Relaxed structures: amorphous SiO2/HfO2 with an oxide layer of 75% Al and 25% Bi

Each slab has the added oxide between SiO2 below and HfO2 above. Learned potentials melted, quenched and relaxed it. DFT then relaxed only its middle, for up to 12 steps.

A slab (Al6Bi2Hf24O108Si24), relaxed in r2SCAN:
164
Lattice="10.5 0 0 0 10.5 0 0 0 29" pbc="T T F"
O 6.974 1.133 5.327
O 4.211 0.313 5.507
O 9.504 0.503 5.517
O 8.792 3.213 5.516
O 1.548 0.157 5.551
Si 8.408 1.641 5.915
O 10.424 8.464 6.044
Si 5.689 0.572 6.177
Si 2.854 0.858 6.223
O 9.564 5.928 6.165
Si 0.152 10.073 6.21
O 3.076 2.492 6.298
O 7.142 5.053 6.443
Si 8.686 4.574 6.462
O 6.045 9.573 6.672
Si 9.586 7.378 6.942
O 8.088 7.968 7.041
O 4.683 4.481 7.06
O 5.433 1.809 7.214
Si 4.251 2.934 7.36
O 8.391 1.663 7.55
Si 5.97 5.375 7.507
O 5.741 6.997 7.586
Si 6.633 8.383 7.584
O 2.651 0.529 7.833
O 0.215 10.229 7.846
O 0.504 2.255 7.888
O 9.149 4.119 7.956
Si 9.465 2.589 8.352
Si 1.196 0.878 8.467
O 10.138 7.206 8.475
O 3.826 2.789 8.899
O 6.43 4.784 8.943
O 6.766 9.087 9.026
Si 0.409 8.268 9.428
O 1.909 8.41 9.556
O 5.752 1.006 9.789
O 9.375 2.401 9.949
O 1.216 0.86 10.071
Si 4.631 2.123 10.157
Si 6.225 10.021 10.213
O 9.853 9.003 10.386
Si 6.356 4.537 10.552
O 5.297 3.375 10.901
O 5.027 9.213 10.904
O 7.793 4.103 11.047
O 3.591 1.343 11.122
O 7.53 10.13 11.175
Si 9.12 3.268 11.316
Si 1.984 1.371 11.386
O 6.004 5.845 11.438
O 8.034 7.486 11.428
Si 8.637 8.98 11.437
O 10.22 4.431 11.6
O 1.677 2.878 11.794
O 1.998 5.519 12.267
Si 6.933 6.767 12.388
O 3.446 7.755 12.373
Si 4.703 8.746 12.414
Si 1.063 4.214 12.495
O 9.051 2.31 12.604
O 1.891 0.413 12.715
O 9.201 9.338 12.92
O 5.979 7.93 13.013
Si 2.458 6.767 13.198
O 4.543 10.035 13.347
Al 3.486 0.877 13.571
O 1.194 7.735 13.58
O 4.091 2.457 13.713
O 7.614 6.192 13.733
O 6.656 3.173 13.821
Al 8.136 2.35 14.07
O 0.774 3.972 14.063
Hf 1.306 9.507 14.408
Si 8.702 9.8 14.38
O 7.74 0.635 14.481
O 3.161 6.239 14.529
Si 5.297 2.973 14.628
O 2.727 0.391 15.086
Al 7.247 7.097 15.19
O 7.653 8.849 15.154
O 10.085 10.021 15.16
O 4.905 4.226 15.544
Bi 9.916 4.749 15.533
O 8.882 2.864 15.613
Al 6.551 0.151 15.826
O 5.604 1.756 15.775
Al 4.255 5.801 15.751
O 5.683 6.858 15.959
O 2.178 8.703 16.042
O 5.258 9.548 16.255
O 8.371 6.521 16.402
Al 3.535 9.945 16.355
O 7.311 0.755 17.37
O 3.565 6.319 17.375
O 3.695 0.885 17.512
O 10.352 3.824 17.545
O 10.485 1.107 17.642
O 0.299 6.367 17.622
Bi 1.87 2.303 17.675
Hf 5.386 2.317 17.826
O 7.091 3.484 17.778
O 3.829 3.566 17.849
Hf 5.341 7.807 17.76
O 0.12 8.876 17.81
Hf 8.859 2.275 17.85
O 7.22 8.538 17.888
Hf 9.059 7.569 17.962
Hf 1.849 7.685 17.969
O 3.613 8.882 17.952
O 5.612 6.122 18.951
Hf 0.209 5.003 19.213
Hf 3.718 5.026 19.181
Hf 7.192 10.14 19.233
Hf 0.099 10.308 19.248
O 5.486 0.946 19.33
Hf 7.16 4.801 19.309
O 8.795 6.091 19.276
O 1.911 0.915 19.38
O 2.014 6.178 19.43
Hf 3.678 10.335 19.355
O 8.785 0.919 19.454
O 1.818 3.666 19.577
O 8.944 3.572 19.663
O 1.861 8.893 19.708
O 5.404 8.906 19.698
O 8.924 8.885 19.725
O 5.428 3.666 19.762
O 0.157 4.785 21.37
O 3.65 4.786 21.367
O 7.161 4.784 21.37
O 0.156 10.034 21.363
O 3.653 10.033 21.362
O 7.161 10.033 21.364
O 0.154 2.257 21.565
O 3.652 2.256 21.562
O 7.157 2.256 21.559
O 0.153 7.504 21.563
O 3.655 7.505 21.563
O 7.154 7.504 21.559
Hf 5.404 3.37 21.846
Hf 1.903 8.62 21.845
Hf 5.405 8.62 21.847
Hf 8.904 8.622 21.845
Hf 1.903 3.372 21.854
Hf 8.906 3.374 21.852
Hf 3.653 0.781 22.949
Hf 7.156 0.785 22.949
Hf 0.154 0.782 22.95
Hf 0.153 6.035 22.956
Hf 3.653 6.034 22.954
Hf 7.154 6.036 22.953
O 1.906 4.738 23.33
O 5.401 4.739 23.318
O 8.909 4.739 23.328
O 1.906 9.985 23.319
O 5.405 9.988 23.318
O 8.907 9.988 23.32
O 1.903 1.927 23.38
O 5.405 1.929 23.372
O 8.904 1.931 23.379
O 1.903 7.181 23.377
O 5.405 7.182 23.38
O 8.9 7.183 23.377

A slab (Al6Bi2Hf24O108Si24), relaxed in r2SCAN:
164
Lattice="10.5 0 0 0 10.5 0 0 0 29" pbc="T T F"
O 3.003 5.303 5.36
O 2.218 7.992 5.393
O 0.328 6.162 5.593
O 0.389 10.054 5.63
O 3.007 0.001 5.923
O 3.948 2.685 5.914
Si 1.937 6.441 5.898
O 8.006 0.011 6.051
O 5.602 4.932 6.14
O 9.13 8.247 6.119
Si 4.059 4.326 6.206
Si 1.809 9.397 6.155
O 8.254 5.712 6.358
Si 9.46 9.825 6.414
Si 9.542 6.713 6.471
Si 3.913 1.186 6.632
O 5.473 0.71 6.788
Si 6.841 5.403 7.137
Si 6.946 0.243 7.294
O 2.064 6.485 7.523
O 3.537 4.511 7.687
O 1.465 8.93 7.718
O 9.767 10.467 7.904
O 6.519 6.773 7.961
O 10.076 6.903 7.997
O 3.166 1.264 8.078
O 7.665 1.368 8.245
O 7.048 4.171 8.193
O 6.835 9.361 8.164
Si 1.074 7.456 8.358
Si 9.141 1.09 8.92
Si 6.793 7.977 9.02
O 10.055 2.446 9.156
Si 3.218 4.662 9.234
O 5.439 2.103 9.313
O 1.853 3.794 9.358
Si 4.072 1.216 9.487
Si 6.079 3.626 9.484
O 4.704 4.412 9.806
O 0.991 7.601 9.924
O 8.101 7.864 9.931
O 2.951 6.017 10.046
O 5.482 7.935 9.979
Si 0.486 3.377 10.109
O 4.439 10.236 10.058
O 9.185 0.481 10.432
O 3.083 1.804 10.583
O 10.264 4.706 10.657
O 6.868 3.949 10.882
Si 2.107 7.041 10.921
Si 4.534 8.859 10.9
O 3.072 8.265 11.256
Si 8.681 7.887 11.438
O 0.86 2.685 11.529
O 9.959 8.823 11.587
O 1.194 0.211 11.7
Si 10.072 10.426 11.699
Si 2.027 1.599 11.776
O 9.075 6.432 11.921
Si 10.363 5.507 12.069
O 1.322 6.307 12.142
Si 6.262 4.527 12.312
O 5.956 6.155 12.346
O 5.15 8.776 12.419
O 7.565 8.319 12.521
O 4.798 3.839 12.591
O 5.494 1.261 12.663
Si 6.178 7.617 12.993
O 9.411 0.358 13.077
O 2.908 1.935 13.077
Si 4.497 2.362 13.252
O 7.318 4.224 13.473
O 10.206 4.84 13.52
Bi 6.344 0.003 14.202
Al 8.782 4.125 14.329
O 9.508 2.564 14.638
O 6.073 7.725 14.599
Al 9.577 0.819 14.716
O 4.754 2.484 14.824
Bi 2.444 5.375 14.854
O 1.98 3.322 15.411
O 8.188 0.279 15.65
O 4.881 10.388 15.622
O 0.59 0.786 15.678
O 0.764 8.199 15.651
Al 3.632 2.958 16.007
O 8.419 7.007 15.992
O 8.922 4.426 16.113
O 4.009 4.73 16.162
O 0.865 5.534 16.163
Al 10.165 6.945 16.153
Al 6.857 7.747 16.162
Hf 0.093 3.082 16.283
Hf 1.045 9.708 16.827
O 6.659 9.157 17.265
O 3.547 1.885 17.377
O 9.602 1.746 17.517
O 6.267 6.688 17.501
O 9.687 9.322 17.524
O 2.951 9.574 17.47
Hf 4.733 0.092 17.568
O 6.434 1.32 17.735
O 6.31 4.213 17.681
O 2.848 6.742 17.723
Hf 8.148 0.158 17.772
Hf 7.999 5.338 17.776
O 10.088 6.579 17.89
O 0.2 4.037 18.139
Hf 4.504 5.31 18.13
Al 1.28 5.6 18.166
O 2.621 4.371 18.436
O 1.117 9.084 19.038
Hf 2.925 8.134 19.131
O 4.769 9.172 19.137
Hf 6.435 2.751 19.179
O 8.227 3.919 19.219
Hf 6.439 8.036 19.198
Hf 9.857 8.087 19.239
Hf 3.064 2.603 19.279
Hf 9.852 2.644 19.302
O 8.088 9.223 19.415
O 4.739 3.864 19.543
O 8.073 6.626 19.53
O 4.669 1.338 19.67
O 8.2 1.374 19.665
O 1.218 1.734 19.651
O 1.227 6.569 19.732
O 4.718 6.672 19.667
O 2.936 2.573 21.347
O 6.433 2.574 21.344
O 9.934 2.575 21.344
O 2.936 7.821 21.331
O 6.44 7.824 21.33
O 9.943 7.821 21.328
O 2.938 0.046 21.535
O 6.436 0.047 21.538
O 9.939 0.047 21.532
O 2.94 5.291 21.53
O 6.438 5.294 21.523
O 9.938 5.293 21.528
Hf 1.188 1.162 21.826
Hf 4.687 1.163 21.831
Hf 8.188 1.163 21.828
Hf 1.19 6.408 21.811
Hf 4.688 6.41 21.809
Hf 8.188 6.412 21.809
Hf 2.938 3.826 22.929
Hf 6.437 3.829 22.924
Hf 9.936 3.827 22.926
Hf 2.938 9.069 22.919
Hf 6.438 9.072 22.92
Hf 9.94 9.07 22.916
O 1.183 2.528 23.301
O 4.689 2.531 23.304
O 8.186 2.533 23.3
O 1.188 4.971 23.344
O 4.689 4.975 23.345
O 8.185 4.977 23.343
O 1.188 7.772 23.286
O 4.691 7.778 23.282
O 8.191 7.779 23.282
O 1.188 10.215 23.348
O 8.191 10.219 23.349
O 4.684 10.218 23.353

A slab (Al6Bi2Hf24O108Si24), relaxed in r2SCAN:
164
Lattice="10.5 0 0 0 10.5 0 0 0 29" pbc="T T F"
O 2.867 2.865 5.515
O 5.545 3.432 5.481
O 0.218 3.483 5.476
O 0.972 0.906 5.613
O 7.656 1.917 5.55
O 0.403 8.743 5.67
O 8.999 10.304 5.67
O 10.279 6.094 5.787
O 8.203 4.44 5.886
Si 1.363 2.436 6.003
Si 7.058 3.302 6.098
Si 9.795 4.607 6.237
O 2.228 7.192 6.2
Si 0.024 10.211 6.191
Si 7.805 0.562 6.415
Si 4.264 2.882 6.361
Si 0.621 7.326 6.41
O 6.435 10.212 6.411
O 4.045 9.175 6.66
O 4.459 1.349 6.89
Si 3.308 7.849 7.208
Si 5.028 10.358 7.193
O 4.31 6.599 7.498
O 1.403 2.57 7.625
O 4.238 3.925 7.618
O 6.815 3.069 7.669
O 10.083 4.404 7.849
O 0.079 10.281 7.829
O 8.265 0.832 7.96
O 2.075 5.135 8.03
O 0.199 7.421 7.995
Si 3.682 5.298 8.252
Si 1.043 3.939 8.425
O 2.537 8.238 8.597
O 5.268 10.115 8.772
Si 9.358 0.05 8.881
Si 6.719 3.197 9.293
Si 1.156 7.722 9.276
O 6.687 4.792 9.583
O 8.935 9.17 9.668
O 5.307 2.507 9.805
O 3.979 5.587 9.819
O 0.902 3.653 9.934
O 9.816 0.969 10.112
O 8.016 2.692 10.113
O 1.219 6.375 10.245
O 7.766 7.037 10.276
O 4.69 8.207 10.305
Si 5.267 9.712 10.313
O 1.164 8.643 10.708
Si 7.112 5.67 10.855
Si 4.423 6.728 10.884
Si 8.012 8.526 10.858
O 6.744 9.543 10.946
Si 4.345 2.039 11.048
Si 9.082 1.987 11.146
O 2.719 2.286 11.122
O 4.535 0.402 11.155
Si 1.36 3.196 11.385
Si 1.664 7.288 11.543
O 5.739 6.16 11.636
O 10.417 2.595 11.91
O 8.023 4.877 11.935
O 3.221 7.03 11.92
O 8.174 1.448 12.345
O 4.953 2.906 12.282
O 1.702 4.495 12.261
O 8.356 8.282 12.463
O 1.049 7.044 13.02
Al 1.067 5.251 13.634
Si 4.978 3.039 13.884
Bi 7.866 5.528 13.945
Al 7.609 1.349 13.958
Al 7.421 8.505 13.96
O 9.952 5.716 14.237
O 6.066 1.988 14.399
O 3.47 2.673 14.421
O 5.333 4.557 14.394
O 5.848 7.745 14.351
O 7.497 10.161 14.533
O 0.783 3.445 14.582
Hf 10.43 7.795 14.659
O 10.396 9.71 14.668
O 2.559 5.211 14.756
O 9.001 1.551 15.112
Si 2.338 3.623 15.1
O 8.42 7.819 15.308
Al 9.758 3.096 15.435
O 8.225 4.035 15.368
Bi 4.768 9.639 15.379
Hf 4.848 6.217 15.459
Al 9.062 10.336 15.545
O 3.71 7.853 15.906
O 1.031 7.507 16.157
O 2.325 3.27 16.646
O 6.423 6.183 16.796
O 6.106 9.204 16.923
O 9.889 3.358 17.151
O 8.97 9.608 17.188
O 3.714 10.226 17.195
O 3.886 5.701 17.272
Hf 7.992 4.409 17.489
O 9.002 6.293 17.475
Hf 2.446 7.365 17.541
Hf 7.698 7.919 17.453
O 7.33 2.614 17.71
Hf 2.778 1.407 17.905
O 4.337 2.741 17.881
O 0.827 0.717 18.049
Al 2.813 4.268 18.121
O 1.532 5.638 18.219
O 0.98 8.158 18.751
Hf 5.088 9.648 18.836
Hf 10.357 2.56 18.932
O 1.763 2.981 18.946
Hf 10.156 9.762 18.884
Hf 5.886 2.563 19.044
O 6.564 4.642 19.036
Hf 5.211 6.113 18.952
Hf 10.31 6.354 18.983
O 6.353 7.858 19.002
O 6.263 0.63 19.161
O 3.768 7.845 19.169
O 9.32 4.435 19.355
O 8.989 8.019 19.351
O 3.6 0.679 19.509
O 9.204 0.956 19.493
O 3.821 4.676 19.532
O 5.011 2.684 21.079
O 10.262 2.685 21.081
O 5.014 6.186 21.082
O 10.264 6.185 21.082
O 5.014 9.684 21.082
O 10.263 9.684 21.081
O 2.485 2.683 21.276
O 7.735 2.682 21.275
O 2.484 6.181 21.277
O 7.736 6.181 21.277
O 2.486 9.68 21.277
O 7.735 9.681 21.277
Hf 3.598 0.932 21.564
Hf 8.849 0.932 21.564
Hf 3.599 4.431 21.565
Hf 8.85 4.431 21.565
Hf 3.6 7.931 21.566
Hf 8.849 7.932 21.565
Hf 1.013 2.68 22.665
Hf 6.262 2.68 22.665
Hf 1.013 6.18 22.667
Hf 6.264 6.18 22.666
Hf 1.014 9.678 22.666
Hf 6.263 9.68 22.665
O 4.966 0.935 23.038
O 10.217 0.934 23.038
O 4.967 4.434 23.037
O 10.217 4.434 23.039
O 4.966 7.934 23.04
O 10.216 7.935 23.041
O 2.159 0.93 23.087
O 7.408 0.93 23.088
O 2.159 4.43 23.09
O 7.409 4.43 23.089
O 2.158 7.928 23.09
O 7.408 7.929 23.089

A slab (Al6Bi2Hf24O108Si24), relaxed in r2SCAN:
164
Lattice="10.5 0 0 0 10.5 0 0 0 28" pbc="T T F"
O 1.528 5.65 5.091
O 10.086 7.745 5.19
O 4.692 8.739 5.232
O 2.846 0.21 5.34
O 2.357 2.89 5.293
O 7.409 8.107 5.279
O 0.362 1.265 5.366
O 3.949 4.829 5.716
O 2.122 8.178 5.711
Si 2.369 4.428 5.846
Si 0.961 7.053 5.773
O 8.904 10.155 5.76
Si 1.901 1.433 5.854
Si 8.849 8.543 5.912
Si 3.306 9.261 5.938
O 8.444 2.309 5.992
O 6.804 4.389 6.005
Si 5.981 8.136 6.042
Si 9.491 1.085 6.212
Si 5.364 5.053 6.486
O 5.612 6.641 6.526
Si 8.04 3.655 6.815
O 9.398 4.539 7.067
O 1.598 4.3 7.302
O 0.579 6.617 7.29
O 6.166 9.104 7.35
O 1.927 1.31 7.487
O 8.875 8.168 7.486
O 3.611 9.394 7.538
O 9.86 1.13 7.799
Si 0.256 5.11 7.805
O 5.057 4.369 7.917
O 7.438 3.297 8.292
Si 4.966 9.235 8.429
Si 0.757 1.27 8.604
O 5.616 1.676 8.595
Si 5.87 3.249 8.777
O 4.624 7.74 9.038
Si 8.657 8.698 9.021
O 7.984 10.141 9.109
O 1.243 10.341 9.255
O 0.067 5.093 9.375
Al 6.753 0.746 9.599
O 7.713 7.593 9.754
O 5.315 10.019 9.845
O 0.628 2.246 9.879
O 10.033 8.578 9.905
O 2.066 7.82 9.988
Si 3.62 7.403 10.24
Si 1.022 9.085 10.213
O 5.492 3.741 10.288
O 8.538 3.795 10.693
O 3.853 5.859 10.7
Si 9.799 4.746 10.752
O 6.912 1.466 11.1
Si 5.203 5.036 11.178
O 6.521 5.93 11.234
Si 7.844 6.857 11.185
O 9.292 6.137 11.38
Si 0.375 2.39 11.515
O 4.098 8.312 11.497
Si 4.809 9.77 11.466
O 3.664 0.36 11.742
O 0.443 4.034 11.708
O 1.292 9.629 11.744
Al 7.98 2.567 11.799
O 9.526 1.744 12.079
O 1.608 1.75 12.353
Si 2.219 0.263 12.467
O 7.803 7.771 12.479
O 5.997 9.765 12.477
O 4.856 4.611 12.722
O 7.191 3.315 13.277
Bi 2.111 6.099 13.265
Si 5.735 3.779 13.839
Hf 7.125 8.916 13.866
O 1.014 7.775 14.089
O 2.411 10.402 14.057
O 3.554 7.393 14.262
O 4.769 2.646 14.42
O 9.68 3.402 14.388
O 8.956 9.391 14.659
O 9.156 6.539 14.911
O 6.411 0.026 14.98
O 2.225 5.088 15
O 6.194 4.805 15.07
Al 10.039 8.033 15.085
Bi 8.434 1.098 15.216
Hf 8.432 4.769 15.225
Hf 2.327 8.841 15.236
O 6.271 7.935 15.357
Al 4.738 7.179 15.525
Al 0.361 3.006 15.583
Al 3.73 2.238 15.699
O 2.068 2.735 15.864
O 0.678 8.745 16.394
O 10.312 1.58 16.525
O 3.989 8.573 16.485
O 10.033 4.365 16.555
O 4.332 0.853 16.674
O 7.528 3.056 16.659
O 4.394 5.988 16.784
Hf 5.821 9.904 16.776
Hf 2.505 4.83 16.964
O 7.656 5.7 17.038
O 7.672 0.334 17.095
O 4.146 3.377 17.131
O 1.156 6.276 17.142
Hf 6.036 4.475 17.318
O 6.048 8.275 18.132
O 1.196 3.695 18.242
Si 10.178 4.377 18.164
O 9.226 8.226 18.25
Hf 0.587 1.642 18.445
Hf 7.771 1.833 18.435
Hf 0.653 7.656 18.369
Hf 4.376 1.805 18.54
Hf 7.667 7.105 18.462
Hf 4.094 7.291 18.532
O 2.477 8.389 18.749
O 5.861 0.47 18.838
O 6.072 3.028 18.767
O 9.392 3.102 18.788
O 2.48 0.992 18.858
O 2.933 5.653 18.905
O 9.688 5.718 18.932
O 9.517 0.587 19.015
O 5.95 5.773 18.964
O 0.755 1.745 20.597
O 4.256 1.744 20.599
O 7.758 1.747 20.598
O 0.758 6.994 20.596
O 4.257 6.994 20.594
O 7.756 6.996 20.596
O 0.761 4.468 20.793
O 4.259 4.467 20.794
O 7.758 4.469 20.792
O 0.763 9.719 20.794
O 4.259 9.717 20.794
O 7.759 9.72 20.793
Hf 2.511 0.333 21.084
Hf 6.009 0.333 21.083
Hf 9.511 0.333 21.081
Hf 2.509 5.582 21.081
Hf 6.009 5.583 21.08
Hf 9.509 5.583 21.079
Hf 0.759 2.996 22.182
Hf 4.259 2.997 22.183
Hf 7.759 2.997 22.182
Hf 0.76 8.246 22.181
Hf 4.259 8.245 22.181
Hf 7.758 8.247 22.181
O 2.507 1.705 22.553
O 6.009 1.704 22.553
O 9.509 1.7 22.554
O 2.509 4.146 22.611
O 6.01 4.145 22.608
O 9.509 4.142 22.604
O 2.511 6.954 22.55
O 6.007 6.953 22.551
O 9.508 6.951 22.551
O 2.51 9.394 22.613
O 6.009 9.394 22.609
O 9.51 9.391 22.604

A slab (Al6Bi2Hf24O108Si24), relaxed in r2SCAN:
164
Lattice="10.5 0 0 0 10.5 0 0 0 29" pbc="T T F"
O 2.196 9.582 5.319
O 3.457 1.497 5.458
O 4.907 9.695 5.478
O 2.229 6.995 5.604
O 3.56 4.339 5.701
O 10.252 8.343 5.834
Si 3.481 10.419 5.889
Si 1.383 8.343 6.038
O 7.583 8.795 6.089
Si 3.714 2.834 6.388
Si 2.72 5.62 6.368
O 10.402 2.577 6.599
Si 6.082 9.27 6.554
O 9.355 0.16 6.674
O 1.267 4.969 6.689
Si 9.071 9.065 6.745
O 5.261 2.635 6.908
O 6.335 0.138 7.369
Si 0.986 3.529 7.363
O 5.471 8.047 7.418
Si 9.438 1.567 7.455
O 2.467 2.821 7.485
O 3.37 10.364 7.53
O 7.912 2.169 7.608
O 3.667 6.087 7.614
O 1.453 8.596 7.644
Si 6.341 1.71 7.724
O 9.073 8.654 8.334
Si 4.519 7.212 8.427
Si 2.511 9.425 8.547
O 0.241 3.894 8.736
O 10.253 1.353 8.849
O 9.43 6.233 9.074
O 3.45 8.221 9.138
O 5.74 1.714 9.306
O 5.295 6.426 9.649
Si 8.898 7.687 9.552
O 1.804 10.327 9.648
Si 10.242 5.003 9.734
O 7.328 7.867 9.828
Si 0.695 0.927 10.095
O 1.054 5.618 10.456
O 1.443 2.207 10.723
O 9.22 4.233 10.737
Si 6.389 6.959 10.749
Si 5.176 1.42 10.811
O 9.656 8.269 10.835
O 4.688 10.348 11.118
O 10.367 0.278 11.298
O 3.962 2.407 11.297
O 7.417 5.951 11.513
O 5.623 7.902 11.825
O 6.421 1.598 11.852
Si 2.447 2.611 11.933
Si 9.63 9.481 11.908
Si 8.702 5.036 12.053
Si 1.196 5.529 12.064
O 8.136 10.105 12.212
Si 4.91 9.258 12.316
O 2.07 4.16 12.352
O 10.147 5.68 12.602
O 2.009 6.791 12.626
Si 7.085 0.591 12.927
O 3.609 8.816 13.188
O 10.307 8.871 13.184
O 2.28 1.712 13.268
O 8.203 4.182 13.272
O 5.886 10.039 13.446
Si 2.796 7.507 13.829
O 7.608 1.617 14.123
O 3.83 6.478 14.495
O 7.445 6.62 14.601
Al 1.464 1.486 14.781
Al 7.901 4.972 14.777
Al 0.207 8.819 14.841
O 10.459 2.45 15.005
O 1.842 8.124 15.003
O 8.401 10.014 14.95
O 0.424 0.056 15.206
Al 9.36 0.974 15.217
O 6.732 3.839 15.399
Hf 7.528 8.37 15.41
O 1.818 4.371 15.455
Bi 3.822 4.649 15.5
Si 7.035 2.289 15.553
O 9.544 7.813 15.757
Bi 4.199 9.854 15.907
Al 0.238 3.93 16.034
O 9.264 4.945 15.97
O 5.552 8.185 16.008
O 5.693 1.584 16.094
O 2.572 1.435 16.157
O 8.355 1.77 16.495
Hf 9.267 6.573 17.322
O 0.606 5.611 17.533
O 3.846 5.973 17.506
O 7.172 6.001 17.604
O 7.554 8.444 17.555
O 3.429 8.523 17.612
O 0.424 3.054 17.666
O 3.837 3.334 17.744
O 5.121 10.318 17.788
Hf 5.596 7.242 17.876
Hf 2.195 2.002 18.03
O 7.15 3.228 17.993
O 0.259 8.06 17.962
Hf 2.022 7.059 18.096
Hf 5.44 1.913 18.151
Al 8.456 1.931 18.403
O 1.729 0.15 18.645
O 9.304 0.317 18.675
O 7.007 1.012 19.084
O 3.807 1.256 19.199
O 9.125 5.609 19.222
Hf 7.441 9.59 19.219
Hf 0.315 4.414 19.277
Hf 3.862 4.622 19.343
Hf 7.247 4.688 19.287
Hf 0.189 9.525 19.296
Hf 3.665 9.782 19.256
O 5.497 5.835 19.478
O 2.096 5.707 19.561
O 5.569 8.54 19.608
O 9.097 3.066 19.717
O 2.005 3.187 19.784
O 5.467 3.287 19.84
O 2.088 8.387 19.789
O 8.983 8.48 19.873
O 0.288 4.382 21.445
O 3.787 4.381 21.446
O 7.289 4.383 21.445
O 0.287 9.631 21.427
O 3.784 9.63 21.426
O 7.286 9.63 21.428
O 0.289 1.859 21.636
O 3.792 1.857 21.635
O 7.291 1.859 21.637
O 0.288 7.104 21.628
O 3.789 7.105 21.629
O 7.288 7.104 21.628
Hf 2.041 2.973 21.931
Hf 5.54 2.973 21.932
Hf 9.039 2.975 21.931
Hf 2.038 8.222 21.911
Hf 5.539 8.221 21.911
Hf 9.039 8.22 21.911
Hf 0.289 0.384 23.014
Hf 3.79 0.383 23.014
Hf 7.29 0.384 23.015
Hf 0.288 5.64 23.024
Hf 3.788 5.641 23.025
Hf 7.288 5.641 23.026
O 2.037 4.349 23.4
O 5.538 4.349 23.399
O 9.037 4.349 23.4
O 2.037 6.79 23.444
O 5.538 6.791 23.446
O 9.038 6.79 23.446
O 2.04 9.596 23.379
O 5.537 9.595 23.378
O 9.041 9.594 23.379
O 2.04 1.534 23.451
O 5.542 1.534 23.453
O 9.04 1.533 23.453

A slab (Al6Bi2Hf24O108Si24), relaxed in r2SCAN:
164
Lattice="10.5 0 0 0 10.5 0 0 0 29" pbc="T T F"
O 2.8 1.732 5.334
O 3.78 4.45 5.427
O 2.109 9.531 5.567
O 5.702 6.305 5.682
O 2.849 6.98 5.759
Si 3.501 2.99 6.117
Si 4.111 5.93 6.078
O 8.087 7.658 6.153
Si 2.239 0.499 6.265
Si 1.842 8.138 6.408
O 0.204 7.961 6.465
O 4.866 2.257 6.607
O 8.111 5.045 6.555
Si 7.133 6.383 6.555
O 0.777 1.049 6.692
O 9.102 10.183 6.67
Si 9.228 8.556 6.922
O 8.94 2.442 6.98
Si 9.775 1.052 7.279
O 2.535 3.349 7.381
O 3.264 0.193 7.546
Si 8.142 3.76 7.58
O 4.159 5.885 7.702
O 6.579 3.515 7.858
O 2.259 8.384 7.977
Si 5.511 2.351 8.081
O 6.653 6.576 8.097
O 4.837 8.443 8.111
Si 3.508 9.333 8.44
Si 5.133 6.892 8.545
O 8.918 8.432 8.513
O 6.283 1.079 8.727
O 9.939 0.973 8.899
Si 2.794 3.078 8.95
O 4.367 2.756 9.15
O 8.663 4.085 9.091
O 1.781 1.932 9.526
O 2.505 4.356 9.933
O 3.689 9.942 9.923
Si 7.014 0.663 10.137
Si 0.284 1.721 10.125
O 4.873 6.66 10.094
Si 8.818 8.458 10.113
O 8.039 9.899 10.312
Si 8.54 3.42 10.538
O 7.8 1.964 10.63
O 10.149 3.125 10.65
O 2.472 7.84 10.726
O 10.343 8.416 10.707
O 8.006 7.36 10.981
O 5.866 0.206 11.198
O 0.857 5.938 11.237
Si 3.872 7.17 11.252
O 7.669 4.399 11.412
Si 2.127 4.915 11.411
Si 1.011 7.542 11.399
Si 4.42 9.973 11.363
O 0.194 0.926 11.539
O 4.678 8.429 11.917
O 3.379 5.841 12.027
Al 7.791 5.979 12.073
O 3.648 0.238 12.526
O 1.857 3.806 12.518
Si 10.115 1.379 13.025
O 1.115 7.947 12.966
O 9.2 5.658 13.099
O 9.278 2.852 13.238
O 6.445 6.11 13.247
Bi 7.635 9.382 13.15
O 9.17 0.171 13.447
O 0.88 1.588 14.021
Al 1.343 3.236 14.022
Si 9.089 4.332 13.977
O 6.474 0.298 14.341
Bi 4.27 0.252 14.549
Si 1.577 8.104 14.495
Si 6.248 5.268 14.609
O 3.18 8.438 14.622
O 5.19 4.051 14.77
O 0.027 4.271 14.891
O 7.753 4.558 14.934
O 8.137 8.609 15.135
O 0.666 9.168 15.24
O 1.511 6.668 15.307
O 2.394 3.646 15.399
O 5.51 6.351 15.722
Al 4.393 7.78 15.736
O 5.352 9.201 15.745
Al 7.039 9.854 15.9
Al 4.075 3.59 15.989
Al 9.663 9.177 16.111
O 8.631 0.191 16.267
Hf 1.249 5.091 16.284
O 4.277 1.984 16.625
O 9.751 7.798 17.338
O 3.687 4.686 17.413
O 3.822 7.536 17.394
O 10.328 5.006 17.672
O 0.036 10.107 17.739
O 6.702 10.088 17.714
O 10.466 2.169 17.785
O 6.995 4.929 17.829
O 6.959 7.446 17.8
O 3.38 10.318 17.837
O 6.987 2.082 17.857
Hf 5.324 6.24 18.004
Hf 1.619 0.813 18.072
Hf 5.216 1.006 18.121
Hf 8.756 1.043 18.088
Hf 8.618 6.3 18.135
O 2.03 2.473 19.071
O 1.672 7.8 19.234
Hf 3.419 8.732 19.191
Hf 6.966 3.55 19.29
Hf 10.468 3.663 19.274
Hf 10.439 8.722 19.262
Hf 6.893 8.819 19.33
O 5.03 2.535 19.394
Hf 3.406 3.878 19.35
O 5.147 7.665 19.532
O 8.742 2.535 19.586
O 5.159 5.048 19.716
O 8.762 4.99 19.742
O 8.695 7.632 19.666
O 8.638 10.219 19.66
O 1.674 4.889 19.773
O 5.193 10.22 19.771
O 1.572 10.319 19.764
O 3.428 3.832 21.408
O 6.927 3.831 21.41
O 10.427 3.833 21.412
O 3.428 9.08 21.409
O 6.927 9.081 21.41
O 10.426 9.082 21.408
O 3.428 1.108 21.604
O 6.928 1.109 21.606
O 10.427 1.109 21.605
O 3.428 6.358 21.606
O 6.929 6.358 21.606
O 10.429 6.36 21.602
Hf 1.677 5.246 21.894
Hf 5.178 5.246 21.894
Hf 8.678 5.245 21.893
Hf 1.677 10.496 21.891
Hf 5.178 10.495 21.893
Hf 8.676 10.497 21.893
Hf 3.428 2.582 22.992
Hf 6.928 2.583 22.994
Hf 10.428 2.582 22.994
Hf 3.428 7.832 22.993
Hf 6.929 7.83 22.993
Hf 10.428 7.831 22.992
O 1.677 1.435 23.416
O 5.177 1.435 23.418
O 8.678 1.437 23.418
O 1.681 3.876 23.366
O 5.174 3.876 23.367
O 8.674 3.878 23.368
O 1.677 6.685 23.418
O 5.178 6.685 23.418
O 8.68 6.685 23.418
O 1.676 9.126 23.364
O 5.177 9.126 23.366
O 8.676 9.126 23.366
